Relaxed point defects in InGa2Se3 (P-31m)

Each is one defect in a periodic cell, named by the atoms that it adds and removes. Nearby atoms may have rearranged, and its site needn't be the most stable one. Unless it was free, the lattice is the bulk crystal's, which may come from another functional.

One interstitial In atom (Ga16In9Se24, charge +1), relaxed in r2SCAN+rVV10:
49
Lattice="-6.6922 0 8.1703 -6.6922 0 -8.1703 0 -11.5913 0" pbc="T T T"
In -6.729 -11.588 -7.251
Ga -6.629 -7.662 -7.041
Ga -6.626 -3.923 -7.038
Se -7.84 -9.515 -5.942
Se -7.833 -2.062 -5.941
Se -7.604 -5.795 -5.76
In -6.56 -11.566 -4.094
Se -2.512 -0.003 -2.591
Se -8.803 -7.844 -2.507
Se -8.801 -3.756 -2.513
Se -2.166 -7.878 -2.445
Se -5.76 -5.802 -2.415
Se -2.167 -3.716 -2.439
Se -9.039 0 -2.253
Se -5.55 -9.517 -2.169
Se -5.542 -2.09 -2.197
In -10.041 -5.797 -1.383
Ga -10.038 -9.557 -1.256
In -3.357 -5.798 -1.35
Ga -10.034 -2.041 -1.264
Ga -3.292 -9.687 -1.214
Ga -3.299 -1.911 -1.21
Ga -6.769 -7.642 -1.121
Ga -6.761 -3.952 -1.132
In -6.711 -0.02 -0.934
Ga -3.387 -9.679 1.224
Ga -9.999 -9.539 1.188
Ga -9.996 -2.057 1.181
Ga -3.384 -1.909 1.23
Ga -6.722 -7.686 1.337
Ga -6.72 -3.904 1.33
In -10.021 -5.794 1.368
In -3.319 -5.797 1.35
In -6.685 -0.006 1.74
Se -11.006 -0.005 2.117
Se -4.523 -7.869 2.441
Se -4.523 -3.723 2.441
Se -11.254 -7.859 2.465
Se -11.254 -3.73 2.468
Se -7.94 -9.462 2.563
Se -7.682 -5.792 2.587
Se -7.941 -2.139 2.562
Se -4.2 0 2.581
Se -5.443 -9.46 5.597
Se -5.705 -5.799 5.605
Se -5.445 -2.13 5.596
In -6.711 -11.59 6.413
Ga -6.664 -7.701 6.842
Ga -6.664 -3.894 6.844

One interstitial In atom (Ga16In9Se24, charge +3), relaxed in r2SCAN+rVV10:
49
Lattice="-6.6922 0 8.1703 -6.6922 0 -8.1703 0 -11.5913 0" pbc="T T T"
Ga -6.782 -7.764 -6.936
Ga -6.676 -3.868 -6.949
In -6.814 -0.002 -6.818
Se -7.59 -5.817 -5.707
Se -7.875 -2.095 -5.702
Se -7.841 -9.525 -5.586
Se -8.791 -7.786 -2.597
Se -9.048 -0.062 -2.627
Se -5.725 -5.767 -2.502
Se -8.829 -3.727 -2.506
Se -5.489 -2.095 -2.482
Se -2.164 -3.69 -2.431
Se -2.438 -11.499 -2.17
Se -5.442 -9.534 -2.213
Se -2.244 -7.926 -2.195
Ga -9.993 -9.655 -1.602
In -10.07 -5.781 -1.442
In -6.758 -0.114 -1.363
In -3.419 -5.68 -1.278
Ga -10.029 -1.946 -1.316
Ga -6.734 -7.596 -1.246
Ga -6.715 -3.866 -1.24
Ga -3.43 -2.011 -1.157
Ga -3.388 -9.649 -0.801
Ga -10.005 -9.664 0.8
Ga -6.652 -7.6 1.235
Ga -6.665 -3.872 1.244
Ga -9.957 -2.011 1.16
In -9.968 -5.687 1.275
Ga -3.356 -1.96 1.317
In -3.318 -5.798 1.441
In -6.628 -0.127 1.355
Ga -3.398 -9.658 1.601
Se -10.948 -11.505 2.189
Se -7.944 -9.544 2.199
Se -11.144 -7.932 2.183
Se -11.222 -3.695 2.43
Se -7.66 -5.776 2.496
Se -4.552 -3.741 2.513
Se -7.896 -2.103 2.48
Se -4.604 -7.794 2.599
Se -4.339 -0.072 2.619
In -10.031 -9.667 4.083
Se -5.549 -9.516 5.58
Se -5.799 -5.806 5.708
Se -5.508 -2.088 5.701
In -6.57 -11.582 6.814
Ga -6.605 -7.759 6.933
Ga -6.709 -3.86 6.951

One interstitial In atom (Ga16In9Se24, charge -1), relaxed in r2SCAN+rVV10:
49
Lattice="-6.6922 0 8.1703 -6.6922 0 -8.1703 0 -11.5913 0" pbc="T T T"
In -6.756 -11.492 -7.751
Ga -6.682 -7.716 -6.921
Ga -6.689 -3.78 -6.931
Se -7.833 -9.594 -5.89
Se -7.81 -1.891 -5.901
Se -7.581 -5.748 -5.714
Se -9.017 -11.558 -2.494
Se -5.479 -9.487 -2.547
Se -8.709 -7.783 -2.471
Se -5.574 -5.823 -2.539
Se -8.757 -3.784 -2.505
Se -5.523 -2.113 -2.487
Se -2.115 -8.01 -2.352
Se -2.172 -3.613 -2.317
In -10.107 -5.786 -1.454
In -6.622 -11.567 -1.416
Ga -9.972 -1.944 -1.354
Ga -9.892 -9.596 -1.263
Ga -6.584 -7.679 -1.272
In -3.229 -5.842 -1.333
Ga -6.628 -3.973 -1.302
Ga -3.63 -9.401 -0.955
Se -2.717 -0.04 -0.987
Ga -3.698 -2.256 -0.848
Ga -10.017 -1.918 1.064
Ga -9.973 -9.611 1.159
Ga -6.603 -7.677 1.219
Ga -6.554 -3.994 1.166
In -6.569 -11.541 1.287
In -10.085 -5.777 1.264
In -3.304 -5.804 1.403
Ga -3.427 -9.52 1.472
Ga -3.426 -2.058 1.558
Se -11.069 -11.553 2.13
Se -7.788 -2.12 2.187
Se -7.823 -9.495 2.379
Se -11.188 -7.866 2.418
Se -7.704 -5.797 2.386
Se -11.176 -3.659 2.388
Se -4.334 -11.57 2.62
Se -4.59 -7.717 2.664
Se -4.589 -3.9 2.686
In -9.383 -0.879 4.377
In -6.851 -11.407 5.514
Se -5.224 -9.222 5.686
Se -5.857 -5.744 5.725
Se -5.359 -2.187 5.652
Ga -6.627 -7.723 6.981
Ga -6.632 -3.777 6.971

One interstitial In atom (Ga16In9Se24, charge -3), loosely relaxed in r2SCAN+rVV10:
49
Lattice="-6.6922 0 8.1703 -6.6922 0 -8.1703 0 -11.5913 0" pbc="T T T"
Ga -6.8 -7.656 -6.995
Ga -6.795 -3.924 -6.829
In -6.643 -11.568 -6.581
Se -8.001 -9.454 -5.799
Se -7.925 -5.826 -5.772
Se -7.993 -2.042 -5.726
Se -5.679 -5.907 -2.938
Se -5.394 -9.468 -2.792
Se -5.429 -2.138 -2.633
Se -9.118 -0.083 -2.576
Se -8.874 -7.932 -2.475
Se -8.742 -3.79 -2.52
Se -2.185 -3.851 -2.18
Se -2.36 -0.044 -2.164
In -6.56 -11.543 -1.65
Ga -6.575 -7.701 -1.515
In -3.559 -5.949 -1.414
In -10.006 -5.789 -1.401
Ga -10.003 -9.781 -1.276
Ga -3.408 -9.536 -1.34
Ga -6.495 -4.078 -1.239
Ga -3.501 -2.037 -1.17
Ga -9.716 -2.028 -1.081
Ga -6.722 -7.551 0.946
In -7.037 -0.208 0.974
Ga -3.458 -9.524 1.105
Ga -10.093 -9.606 1.171
Ga -6.868 -3.271 1.228
In -3.672 -5.681 1.303
In -10.085 -5.603 1.301
Ga -3.463 -1.921 1.253
Ga -9.483 -1.502 1.378
Se -7.888 -9.335 2.126
Se -4.448 -11.478 2.153
Se -7.622 -5.671 2.161
Se -11.303 -7.759 2.279
Se -4.694 -7.839 2.395
Se -11.387 -3.661 2.376
Se -10.949 -11.425 2.612
Se -4.632 -3.61 2.571
Se -8.526 -2.769 3.182
In -7.012 -0.584 3.864
Se -8.799 -7.86 5.587
Se -5.758 -5.785 5.685
Se -5.524 -9.553 5.757
Se -5.407 -2.14 6.082
Ga -6.716 -7.703 6.89
In -6.596 -11.576 7.075
Ga -6.709 -3.987 7.105

One interstitial In atom (Ga16In9Se24, charge +2, atomic moments summing to 0.7 μB), relaxed in r2SCAN+rVV10:
49
Lattice="-6.6922 0 8.1703 -6.6922 0 -8.1703 0 -11.5913 0" pbc="T T T"
Ga -6.767 -7.756 -6.947
Ga -6.674 -3.864 -6.948
In -6.8 -11.588 -6.819
Se -7.601 -5.809 -5.718
Se -7.873 -2.093 -5.702
Se -7.837 -9.519 -5.591
Se -8.789 -7.796 -2.592
Se -9.042 -0.046 -2.623
Se -5.711 -5.773 -2.51
Se -8.801 -3.735 -2.549
Se -5.46 -2.102 -2.478
Se -2.17 -3.699 -2.421
Se -5.478 -9.525 -2.185
Se -2.218 -7.885 -2.183
Se -2.433 -11.561 -2.148
Ga -10.006 -9.65 -1.573
In -10.045 -5.773 -1.456
Ga -10.006 -1.962 -1.353
In -6.746 -0.12 -1.361
In -3.417 -5.688 -1.256
Ga -6.697 -3.87 -1.251
Ga -6.734 -7.591 -1.233
Ga -3.415 -2.022 -1.116
Ga -3.372 -9.651 -0.84
Ga -10.021 -9.65 0.836
Ga -9.969 -2.02 1.113
Ga -6.657 -7.588 1.23
In -9.972 -5.691 1.258
Ga -6.688 -3.877 1.252
In -6.635 -0.127 1.347
Ga -3.375 -1.966 1.351
In -3.344 -5.78 1.459
Ga -3.388 -9.654 1.568
Se -10.949 -11.559 2.155
Se -7.907 -9.53 2.17
Se -11.169 -7.885 2.183
Se -11.217 -3.697 2.42
Se -7.678 -5.776 2.513
Se -4.583 -3.737 2.549
Se -7.923 -2.103 2.471
Se -4.602 -7.802 2.591
Se -4.346 -0.054 2.618
In -10.031 -9.686 4.084
Se -5.556 -9.513 5.585
Se -5.785 -5.804 5.715
Se -5.511 -2.088 5.708
In -6.583 -11.579 6.826
Ga -6.618 -7.754 6.944
Ga -6.712 -3.865 6.948

One interstitial In atom (Ga16In9Se24, charge -2, atomic moments summing to 0.5 μB), loosely relaxed in r2SCAN+rVV10:
49
Lattice="-6.6922 0 8.1703 -6.6922 0 -8.1703 0 -11.5913 0" pbc="T T T"
Ga -6.763 -7.671 -6.962
Ga -6.807 -3.92 -6.832
In -6.62 -0.007 -6.574
Se -7.958 -9.48 -5.777
Se -7.823 -5.843 -5.676
Se -7.998 -2.049 -5.708
Se -5.39 -9.409 -2.813
Se -5.723 -5.777 -2.664
Se -8.828 -3.737 -2.57
Se -5.474 -2.072 -2.611
Se -9.156 -0.026 -2.59
Se -8.892 -7.895 -2.493
Se -2.14 -7.8 -2.532
Se -2.216 -3.767 -2.275
Se -2.373 -0.015 -2.219
In -6.61 -11.445 -1.636
Ga -6.629 -7.745 -1.482
In -10.038 -5.766 -1.402
Ga -10.029 -9.731 -1.277
Ga -3.419 -9.522 -1.329
In -3.475 -5.852 -1.332
Ga -6.675 -3.849 -1.324
Ga -3.491 -1.98 -1.173
Ga -9.83 -1.963 -1.136
Ga -6.663 -7.739 0.959
In -7.055 -0.164 0.997
Ga -3.406 -9.58 1.125
Ga -10.083 -9.592 1.181
Ga -6.777 -3.573 1.184
In -10.067 -5.62 1.304
Ga -3.45 -1.906 1.251
Ga -9.473 -1.516 1.296
In -3.514 -5.76 1.387
Se -7.566 -5.831 2.101
Se -4.441 -11.495 2.188
Se -7.896 -9.399 2.204
Se -11.271 -7.751 2.325
Se -11.374 -3.643 2.325
Se -4.643 -7.889 2.408
Se -4.623 -3.658 2.507
Se -10.907 -11.471 2.578
Se -8.391 -2.927 2.947
In -7.007 -0.699 3.85
Se -5.79 -5.766 5.695
Se -5.551 -9.53 5.764
Se -5.48 -2.114 6.05
Ga -6.726 -7.686 6.916
In -6.637 -11.541 7.08
Ga -6.775 -3.963 7.087

One interstitial Ga atom (Ga17In8Se24, charge +1), relaxed in r2SCAN+rVV10:
49
Lattice="-6.6922 0 8.1703 -6.6922 0 -8.1703 0 -11.5913 0" pbc="T T T"
Ga -6.74 -7.743 -6.953
Ga -6.686 -3.865 -6.944
In -6.756 -11.582 -6.816
Se -7.621 -5.807 -5.723
Se -7.878 -2.083 -5.711
Se -7.847 -9.513 -5.627
Ga -3.351 -9.68 -4.088
Se -9.06 -0.026 -2.57
Se -8.807 -7.824 -2.544
Se -5.718 -5.787 -2.5
Se -8.799 -3.733 -2.539
Se -5.463 -2.1 -2.463
Se -2.16 -3.715 -2.419
Se -5.495 -9.513 -2.253
Se -2.192 -7.863 -2.265
Se -2.419 -0.012 -2.249
Ga -10.032 -9.652 -1.462
In -10.028 -5.773 -1.434
In -6.728 -0.087 -1.363
In -3.402 -5.724 -1.272
Ga -10.005 -1.962 -1.331
Ga -6.726 -7.623 -1.219
Ga -6.688 -3.877 -1.247
Ga -3.386 -2.003 -1.135
Ga -3.351 -9.663 -0.969
Ga -10.035 -9.649 0.962
Ga -9.99 -1.998 1.126
Ga -6.668 -7.621 1.229
Ga -6.7 -3.871 1.249
In -9.988 -5.725 1.279
Ga -3.376 -1.959 1.324
In -6.653 -0.093 1.343
In -3.359 -5.775 1.439
Ga -3.36 -9.655 1.455
Se -7.89 -9.522 2.244
Se -10.957 -0.003 2.24
Se -11.2 -7.858 2.269
Se -11.223 -3.705 2.414
Se -4.58 -7.828 2.542
Se -7.67 -5.779 2.505
Se -4.585 -3.728 2.536
Se -7.922 -2.092 2.464
Se -4.329 -0.03 2.564
Se -5.546 -9.512 5.621
Se -5.764 -5.802 5.722
Se -5.508 -2.081 5.716
In -6.627 -11.579 6.826
Ga -6.648 -7.745 6.947
Ga -6.7 -3.866 6.947

One interstitial Ga atom (Ga17In8Se24, charge +3), relaxed in r2SCAN+rVV10:
49
Lattice="-6.6922 0 8.1703 -6.6922 0 -8.1703 0 -11.5913 0" pbc="T T T"
Ga -6.763 -7.767 -6.926
Ga -6.672 -3.865 -6.947
In -6.785 -0.003 -6.802
Se -7.591 -5.815 -5.71
Se -7.878 -2.092 -5.705
Se -7.859 -9.527 -5.607
Se -8.795 -7.797 -2.578
Se -9.049 -0.054 -2.601
Se -5.735 -5.766 -2.486
Se -8.849 -3.728 -2.467
Se -5.499 -2.091 -2.476
Se -2.162 -3.69 -2.447
Se -5.417 -9.536 -2.292
Se -2.253 -7.951 -2.267
Se -2.439 -11.478 -2.241
Ga -9.99 -9.655 -1.555
In -10.08 -5.798 -1.414
In -6.738 -0.08 -1.368
Ga -6.717 -7.633 -1.255
In -3.399 -5.705 -1.317
Ga -10.037 -1.926 -1.289
Ga -6.718 -3.862 -1.233
Ga -3.414 -1.987 -1.188
Ga -3.391 -9.651 -0.861
Ga -10.014 -9.658 0.856
Ga -6.671 -7.637 1.24
Ga -6.661 -3.871 1.236
Ga -9.971 -1.985 1.194
In -9.987 -5.71 1.311
Ga -3.347 -1.947 1.291
In -3.309 -5.813 1.413
In -6.641 -0.091 1.363
Ga -3.401 -9.662 1.551
Se -10.942 -11.48 2.264
Se -7.977 -9.548 2.273
Se -11.138 -7.949 2.256
Se -11.224 -3.691 2.446
Se -7.65 -5.779 2.482
Se -4.534 -3.743 2.48
Se -7.882 -2.098 2.472
Se -4.599 -7.806 2.573
Se -4.331 -0.067 2.596
Ga -10.027 -9.67 4.082
Se -5.533 -9.517 5.603
Se -5.798 -5.807 5.706
Se -5.505 -2.086 5.709
In -6.597 -11.582 6.807
Ga -6.627 -7.759 6.922
Ga -6.714 -3.86 6.948

One interstitial Ga atom (Ga17In8Se24, charge -1), relaxed in r2SCAN+rVV10:
49
Lattice="-6.6922 0 8.1703 -6.6922 0 -8.1703 0 -11.5913 0" pbc="T T T"
In -6.802 -11.353 -6.979
Ga -7.043 -7.349 -6.93
Ga -6.78 -3.866 -6.805
Se -7.874 -1.898 -5.794
Se -7.915 -9.459 -5.588
Se -7.734 -5.507 -5.233
Se -8.999 -0.138 -2.634
Se -8.786 -7.861 -2.538
Se -5.424 -2.158 -2.481
Se -5.587 -5.815 -2.397
Se -2.097 -3.85 -2.392
Se -8.773 -3.762 -2.445
Se -2.413 -0.076 -2.343
Se -5.463 -9.547 -2.248
Se -2.001 -7.994 -2.192
Ga -10.106 -9.77 -1.617
In -10.032 -5.843 -1.397
In -6.694 -0.14 -1.396
Ga -9.983 -1.976 -1.279
Ga -6.701 -7.657 -1.226
In -3.209 -5.899 -1.163
Ga -6.637 -3.9 -1.21
Ga -3.315 -2.073 -1.19
Ga -3.277 -9.733 -0.999
Ga -10.394 -9.477 0.818
Ga -6.698 -7.574 1.207
Ga -10.044 -1.883 1.16
In -10.043 -5.713 1.324
Ga -6.72 -3.815 1.275
Ga -3.373 -1.924 1.258
In -6.719 -0.029 1.308
Ga -3.357 -9.649 1.435
In -3.262 -5.706 1.562
Se -8.045 -9.452 2.035
Se -11.054 -11.476 2.221
Se -11.338 -7.737 2.363
Se -11.234 -3.64 2.422
Se -4.604 -7.805 2.489
Se -7.678 -5.738 2.51
Se -4.605 -3.655 2.529
Se -7.957 -2.022 2.483
Se -4.378 -0.036 2.493
Ga -10.012 -9.509 4.033
Se -5.434 -9.786 5.169
Se -5.728 -5.934 5.751
Se -5.495 -2.259 5.838
In -6.566 -0.004 6.661
Ga -6.244 -8.136 7.104
Ga -6.682 -4.1 7.07

One interstitial Ga atom (Ga17In8Se24, charge -3), loosely relaxed in r2SCAN+rVV10:
49
Lattice="-6.6922 0 8.1703 -6.6922 0 -8.1703 0 -11.5913 0" pbc="T T T"
Ga -6.592 -7.833 -6.943
Ga -6.584 -3.943 -6.798
In -6.689 -0.091 -6.842
Se -7.889 -9.582 -5.792
Se -7.661 -5.913 -5.775
Se -7.923 -2.15 -5.742
Se -4.672 -4.023 -5.239
Se -8.865 -11.583 -3.051
Se -5.426 -9.469 -2.48
Se -8.801 -7.792 -2.453
Se -2.362 -11.576 -2.44
Se -2.107 -7.809 -2.397
Se -5.766 -5.816 -2.399
Se -5.39 -2.134 -2.448
Se -2.009 -3.715 -2.349
Se -8.817 -3.643 -2.327
Ga -10.101 -9.852 -1.732
In -6.693 -11.59 -1.501
In -3.354 -5.748 -1.355
Ga -3.32 -9.644 -1.235
In -9.939 -5.746 -1.167
Ga -6.654 -3.844 -1.192
Ga -3.276 -1.926 -1.216
Ga -10.009 -1.612 -1.235
Ga -6.683 -7.789 -1.145
Ga -9.931 -11.217 0.281
Ga -9.282 -8.77 0.94
In -7.367 -11.536 1.151
Ga -3.374 -9.708 1.212
Ga -10.273 -2.458 1.247
Ga -3.382 -1.918 1.227
In -3.344 -5.793 1.339
Ga -6.698 -3.856 1.265
Ga -6.718 -7.829 1.354
In -10.084 -5.871 1.565
Se -4.488 -0.021 2.232
Se -4.451 -7.861 2.446
Se -11.059 -0.222 2.393
Se -11.255 -8.013 2.549
Se -7.586 -5.809 2.507
Se -4.532 -3.736 2.458
Se -7.957 -2.178 2.452
Se -7.614 -9.539 2.848
Se -5.622 -9.428 5.449
Se -5.455 -2.045 5.682
Se -5.619 -5.755 5.801
In -6.566 -11.512 6.778
Ga -6.597 -7.729 6.93
Ga -6.503 -3.809 7.052

One interstitial Ga atom (Ga17In8Se24, charge +2, atomic moments summing to 0.7 μB), relaxed in r2SCAN+rVV10:
49
Lattice="-6.6922 0 8.1703 -6.6922 0 -8.1703 0 -11.5913 0" pbc="T T T"
Ga -6.75 -7.754 -6.938
Ga -6.675 -3.864 -6.947
In -6.772 -0.003 -6.811
Se -7.604 -5.808 -5.715
Se -7.878 -2.092 -5.707
Se -7.849 -9.523 -5.621
Se -8.799 -7.809 -2.559
Se -9.055 -0.04 -2.587
Se -5.728 -5.773 -2.491
Se -8.826 -3.73 -2.503
Se -5.483 -2.09 -2.475
Se -2.163 -3.7 -2.438
Se -5.454 -9.53 -2.28
Se -2.22 -7.907 -2.265
Se -2.432 -11.536 -2.241
Ga -10.011 -9.654 -1.511
In -10.059 -5.786 -1.426
In -6.735 -0.082 -1.365
In -3.4 -5.712 -1.294
Ga -10.019 -1.944 -1.305
Ga -6.716 -7.632 -1.241
Ga -6.704 -3.862 -1.242
Ga -3.404 -1.994 -1.167
Ga -3.373 -9.652 -0.912
Ga -10.019 -9.654 0.909
Ga -6.67 -7.629 1.235
Ga -6.681 -3.876 1.242
Ga -9.98 -1.99 1.169
In -9.991 -5.719 1.294
Ga -3.359 -1.95 1.305
In -3.333 -5.798 1.427
In -6.648 -0.09 1.356
Ga -3.381 -9.66 1.507
Se -10.952 -11.533 2.254
Se -7.931 -9.533 2.266
Se -11.169 -7.909 2.261
Se -11.223 -3.7 2.436
Se -7.665 -5.78 2.494
Se -4.558 -3.734 2.502
Se -7.899 -2.098 2.469
Se -4.593 -7.82 2.562
Se -4.332 -0.05 2.583
Ga -10.029 -9.675 4.084
Se -5.54 -9.515 5.609
Se -5.787 -5.805 5.712
Se -5.503 -2.082 5.714
In -6.61 -11.58 6.815
Ga -6.638 -7.754 6.934
Ga -6.71 -3.862 6.945

One interstitial Ga atom (Ga17In8Se24, charge -2, atomic moments summing to 0.5 μB), loosely relaxed in r2SCAN+rVV10:
49
Lattice="-6.6922 0 8.1703 -6.6922 0 -8.1703 0 -11.5913 0" pbc="T T T"
Ga -6.608 -7.802 -6.945
Ga -6.609 -3.935 -6.797
In -6.623 -0.059 -6.835
Se -7.88 -9.574 -5.796
Se -7.672 -5.898 -5.755
Se -7.892 -2.105 -5.738
Se -4.695 -3.965 -5.22
Se -8.918 -11.574 -3.063
Se -8.79 -7.74 -2.554
Se -5.463 -9.488 -2.465
Se -2.127 -7.842 -2.414
Se -5.758 -5.8 -2.407
Se -5.445 -2.101 -2.394
Se -2.377 -0.001 -2.435
Se -8.823 -3.656 -2.323
Se -2.041 -3.715 -2.343
Ga -9.996 -9.776 -1.74
In -6.799 -11.571 -1.525
In -3.351 -5.772 -1.354
Ga -3.343 -9.659 -1.239
Ga -6.707 -7.758 -1.187
In -9.968 -5.769 -1.176
Ga -6.669 -3.859 -1.165
Ga -3.305 -1.927 -1.202
Ga -10.023 -1.756 -1.163
Ga -9.804 -11.287 0.25
Ga -9.38 -8.623 0.799
Ga -3.362 -9.693 1.21
Ga -3.356 -1.946 1.24
In -7.027 -0.003 1.213
Ga -6.715 -7.808 1.311
In -3.35 -5.815 1.345
Ga -6.681 -3.885 1.289
Ga -10.245 -2.43 1.326
In -10.127 -5.796 1.565
Se -4.451 -0.028 2.291
Se -10.974 -0.185 2.401
Se -11.257 -7.987 2.52
Se -4.484 -7.882 2.453
Se -7.616 -5.825 2.501
Se -4.512 -3.748 2.477
Se -7.916 -2.166 2.464
Se -7.741 -9.555 2.69
Se -5.58 -9.485 5.516
Se -5.452 -2.078 5.725
Se -5.649 -5.78 5.792
In -6.614 -11.558 6.784
Ga -6.627 -7.744 6.929
Ga -6.541 -3.846 7.056

One interstitial Se atom (Ga16In8Se25, charge +2), loosely relaxed in r2SCAN+rVV10:
49
Lattice="-6.6922 0 8.1703 -6.6922 0 -8.1703 0 -11.5913 0" pbc="T T T"
Ga -6.662 -7.679 -7.088
Ga -6.655 -3.881 -7.061
Se -7.611 -5.788 -5.81
Se -7.975 -9.293 -5.731
Se -7.957 -2.228 -5.733
In -6.887 -11.554 -5.257
Se -4.764 -10.687 -4.13
Se -8.735 -7.764 -2.701
Se -8.686 -3.837 -2.706
Se -8.907 -0.01 -2.613
Se -2.152 -7.937 -2.467
Se -5.636 -5.83 -2.517
Se -2.146 -3.734 -2.464
Se -5.407 -2.136 -2.408
Se -5.396 -9.73 -2.034
Se -2.055 -0.033 -1.981
Ga -9.875 -9.545 -1.528
In -10.033 -5.767 -1.53
Ga -9.876 -2.093 -1.542
Ga -6.734 -7.617 -1.302
In -3.286 -5.832 -1.338
Ga -6.656 -3.94 -1.272
Ga -3.287 -2.025 -1.126
In -6.733 -0.289 -1.138
Ga -3.108 -9.638 -1.004
Ga -10.01 -9.49 0.901
Ga -9.976 -2.12 0.905
Se -11.449 -0.022 1.071
Ga -6.772 -7.772 1.207
In -10.073 -5.747 1.185
Ga -6.765 -3.877 1.212
Ga -3.446 -1.96 1.301
Ga -3.447 -9.62 1.384
In -3.382 -5.801 1.379
In -6.749 -0.066 1.546
Se -11.216 -7.843 2.261
Se -11.242 -3.669 2.32
Se -8.045 -9.557 2.389
Se -7.74 -5.826 2.366
Se -4.682 -7.838 2.489
Se -4.641 -3.753 2.481
Se -8.068 -2.118 2.462
Se -4.319 -0.012 2.547
Se -5.436 -9.539 5.633
Se -5.749 -5.801 5.559
Se -5.434 -2.102 5.638
Ga -6.651 -7.722 6.807
Ga -6.667 -3.901 6.832
In -6.241 -0.027 6.963

One interstitial Se atom (Ga16In8Se25, charge +4), relaxed in r2SCAN+rVV10:
49
Lattice="-6.6922 0 8.1703 -6.6922 0 -8.1703 0 -11.5913 0" pbc="T T T"
Ga -6.722 -7.713 -6.995
Ga -6.731 -3.944 -6.985
In -6.957 -0.062 -6.92
Se -7.855 -9.544 -5.729
Se -7.64 -5.83 -5.696
Se -7.914 -2.135 -5.744
Se -4.073 -10.759 -3.913
Se -8.833 -7.8 -2.664
Se -9.106 -0.015 -2.562
Se -8.849 -3.75 -2.492
Se -2.239 -3.72 -2.461
Se -2.232 -7.884 -2.397
Se -5.755 -5.751 -2.442
Se -5.56 -2.119 -2.412
Se -5.539 -9.618 -2.062
Se -2.516 -0.019 -2.083
Ga -10.001 -9.584 -1.48
In -10.134 -5.813 -1.477
Ga -10.051 -1.946 -1.369
Ga -6.82 -7.579 -1.292
In -3.394 -5.778 -1.304
Ga -6.759 -3.881 -1.171
In -6.852 -0.196 -1.235
Ga -3.512 -2.139 -1.096
Ga -3.321 -9.493 -0.943
Ga -9.993 -9.481 0.963
Ga -9.955 -2.149 1.125
Ga -6.721 -7.743 1.254
In -10.079 -5.855 1.255
Ga -6.735 -3.902 1.291
In -3.351 -5.775 1.424
Ga -3.439 -2.031 1.362
Ga -3.404 -9.655 1.495
In -6.774 -0.065 1.475
Se -11.026 -11.588 1.864
Se -7.968 -9.512 2.381
Se -11.27 -7.933 2.364
Se -7.732 -5.843 2.429
Se -11.266 -3.778 2.358
Se -4.621 -7.826 2.506
Se -7.972 -2.137 2.537
Se -4.366 -0.049 2.518
Se -4.622 -3.777 2.576
Se -5.526 -9.442 5.599
Se -5.838 -5.787 5.615
Se -5.545 -2.119 5.703
In -6.566 -11.541 6.642
Ga -6.735 -7.677 6.893
Ga -6.788 -3.908 6.907

One interstitial Se atom (Ga16In8Se25, charge -2), relaxed in r2SCAN+rVV10:
49
Lattice="-6.6922 0 8.1703 -6.6922 0 -8.1703 0 -11.5913 0" pbc="T T T"
Ga -6.707 -7.813 -6.93
Ga -6.7 -3.94 -6.908
In -6.736 -0.136 -6.809
Se -7.957 -9.618 -5.812
Se -7.591 -5.882 -5.677
Se -7.936 -2.176 -5.682
Se -9.098 -7.959 -2.756
Se -5.483 -9.754 -2.748
Se -5.708 -5.757 -2.591
Se -2.227 -7.914 -2.368
Se -8.895 -3.805 -2.421
Se -2.226 -3.76 -2.359
Se -5.551 -2.102 -2.415
Se -9.103 -0.064 -2.387
Se -2.503 -0.083 -2.346
Ga -6.788 -7.835 -1.961
In -9.982 -5.937 -1.292
In -6.708 -11.585 -1.223
Ga -3.507 -9.695 -1.223
In -3.436 -5.848 -1.235
Ga -6.735 -3.906 -1.183
Ga -10.08 -2.005 -1.199
Ga -9.988 -9.701 -1.127
Ga -3.451 -2 -1.134
Se -7.266 -8.462 0.226
Ga -3.526 -9.632 1.268
Ga -6.163 -6.686 1.301
Ga -6.589 -4.207 1.288
Ga -10.032 -2.064 1.254
Ga -3.422 -1.974 1.319
Ga -9.943 -9.815 1.391
In -9.864 -5.989 1.443
In -3.352 -5.829 1.491
In -6.817 -0.005 1.521
Se -11.273 -7.989 2.435
Se -11.237 -3.87 2.398
Se -7.883 -2.253 2.386
Se -11.079 -0.186 2.457
Se -4.35 -0.019 2.506
Se -4.522 -3.738 2.602
Se -4.464 -7.895 2.701
Se -8.096 -9.89 2.935
Se -7.848 -5.785 3.005
Se -5.552 -2.137 5.747
Se -5.53 -9.6 5.819
Se -5.747 -5.857 5.83
In -6.776 -0.075 6.834
Ga -6.746 -7.806 6.973
Ga -6.753 -3.915 6.981

One interstitial Se atom (Ga16In8Se25, charge -4), loosely relaxed in r2SCAN+rVV10:
49
Lattice="-6.6922 0 8.1703 -6.6922 0 -8.1703 0 -11.5913 0" pbc="T T T"
Ga -6.676 -3.774 -6.993
Ga -6.571 -7.61 -6.899
In -6.342 -11.405 -6.634
Se -7.862 -9.39 -5.796
Se -7.848 -1.972 -5.8
Se -7.674 -5.694 -5.749
Se -4.586 -7.599 -5.495
Se -4.473 -11.575 -4.804
Se -8.848 -11.458 -3.195
Se -8.659 -7.673 -2.838
Se -8.716 -3.716 -2.603
Se -5.408 -9.448 -2.358
Se -2.014 -7.869 -2.38
Se -2.104 -3.742 -2.405
Se -5.404 -2.119 -2.36
Se -5.667 -5.733 -2.344
Se -2.182 -11.58 -2.222
In -6.866 -0.013 -1.63
Ga -9.581 -9.715 -1.502
In -9.888 -5.832 -1.482
Ga -6.754 -7.688 -1.297
In -3.267 -5.806 -1.33
Ga -3.26 -9.64 -1.196
Ga -6.739 -3.811 -1.197
Ga -3.264 -1.936 -1.185
Ga -10.573 -2.984 -0.941
Se -9.891 -0.786 -0.09
Ga -10.481 -9.693 1.019
In -6.922 -11.56 1.113
Ga -3.33 -9.625 1.224
Ga -6.865 -7.77 1.169
Ga -3.32 -1.888 1.242
In -10.07 -5.795 1.259
Ga -6.787 -3.789 1.269
In -3.368 -5.793 1.369
Ga -10.134 -1.696 2.088
Se -4.41 -11.545 2.3
Se -8.087 -9.53 2.314
Se -4.639 -7.875 2.377
Se -7.681 -5.778 2.434
Se -4.565 -3.698 2.414
Se -11.281 -3.805 2.558
Se -7.767 -2.003 2.668
Se -5.565 -2.035 5.449
Se -5.373 -9.531 5.706
Se -5.658 -5.819 5.661
Ga -6.481 -3.816 6.877
Ga -6.48 -7.766 6.971
In -6.269 -0.055 6.984
